Relaxed crystal structures

La2HgH2 (I4/mmm), relaxed in r2SCAN:
{"group": "I4/mmm", "cell": {"a": 4.012, "c": 12.964}, "sites": [["La", "4e", 0, 0, 0.3536], ["Hg", "2a", 0, 0, 0], ["H", "4d", 0, 0.5, 0.25]]}

Hg2Cd (I4/mmm), relaxed in r2SCAN:
{"group": "I4/mmm", "cell": {"a": 4.082, "c": 8.589}, "sites": [["Cd", "2a", 0, 0, 0], ["Hg", "4e", 0, 0, 0.3328]]}

TiCu2Hg (Fm-3m), relaxed in r2SCAN:
{"group": "Fm-3m", "cell": {"a": 6.161}, "sites": [["Ti", "4a", 0, 0, 0], ["Hg", "4b", 0.5, 0.5, 0.5], ["Cu", "8c", 0.25, 0.25, 0.25]]}

ZrHgH2 (R-3m), relaxed in r2SCAN:
{"group": "R-3m", "cell": {"a": 3.346, "c": 15.74}, "sites": [["Zr", "3a", 0, 0, 0], ["Hg", "3b", 0, 0, 0.5], ["H", "6c", 0, 0, 0.3001]]}

Li2HgB2 (R-3m), relaxed in r2SCAN:
{"group": "R-3m", "cell": {"a": 3.044, "c": 24.203}, "sites": [["Hg", "3a", 0, 0, 0], ["Li", "6c", 0, 0, 0.4398], ["B", "6c", 0, 0, 0.1665]]}

Li2MgHgB2 (P3m1), relaxed in r2SCAN:
{"group": "P3m1", "cell": {"a": 3.121, "c": 10.628}, "sites": [["B", "1b", "1/3", "2/3", 0], ["B", "1c", "2/3", "1/3", 0], ["Mg", "1a", 0, 0, 0.1526], ["Hg", "1b", "1/3", "2/3", 0.3833], ["Li", "1c", "2/3", "1/3", 0.5918], ["Li", "1a", 0, 0, 0.8628]]}

Li2TiHg3 (P4/mmm), relaxed in r2SCAN:
{"group": "P4/mmm", "cell": {"a": 3.197, "c": 10.433}, "sites": [["Ti", "1a", 0, 0, 0], ["Hg", "2h", 0.5, 0.5, 0.179], ["Li", "2g", 0, 0, 0.3374], ["Hg", "1d", 0.5, 0.5, 0.5]]}

Li2HgSn (Fm-3m), relaxed in r2SCAN:
{"group": "Fm-3m", "cell": {"a": 6.676}, "sites": [["Sn", "4a", 0, 0, 0], ["Hg", "4b", 0.5, 0.5, 0.5], ["Li", "8c", 0.25, 0.25, 0.25]]}

Na2ZrHg3 (P4/mmm), relaxed in r2SCAN:
{"group": "P4/mmm", "cell": {"a": 3.352, "c": 12.44}, "sites": [["Zr", "1a", 0, 0, 0], ["Hg", "2h", 0.5, 0.5, 0.1514], ["Na", "2g", 0, 0, 0.3225], ["Hg", "1d", 0.5, 0.5, 0.5]]}

Sc2HgH2 (I4/mmm), relaxed in PBEsol:
{"group": "I4/mmm", "cell": {"a": 3.453, "c": 11.22}, "sites": [["Sc", "4e", 0, 0, 0.3449], ["Hg", "2a", 0, 0, 0], ["H", "4d", 0, 0.5, 0.25]]}

Li2ZrHgCd2 (P4/mmm), relaxed in r2SCAN:
{"group": "P4/mmm", "cell": {"a": 3.196, "c": 11.088}, "sites": [["Zr", "1a", 0, 0, 0], ["Cd", "2h", 0.5, 0.5, 0.1907], ["Li", "2g", 0, 0, 0.3495], ["Hg", "1d", 0.5, 0.5, 0.5]]}
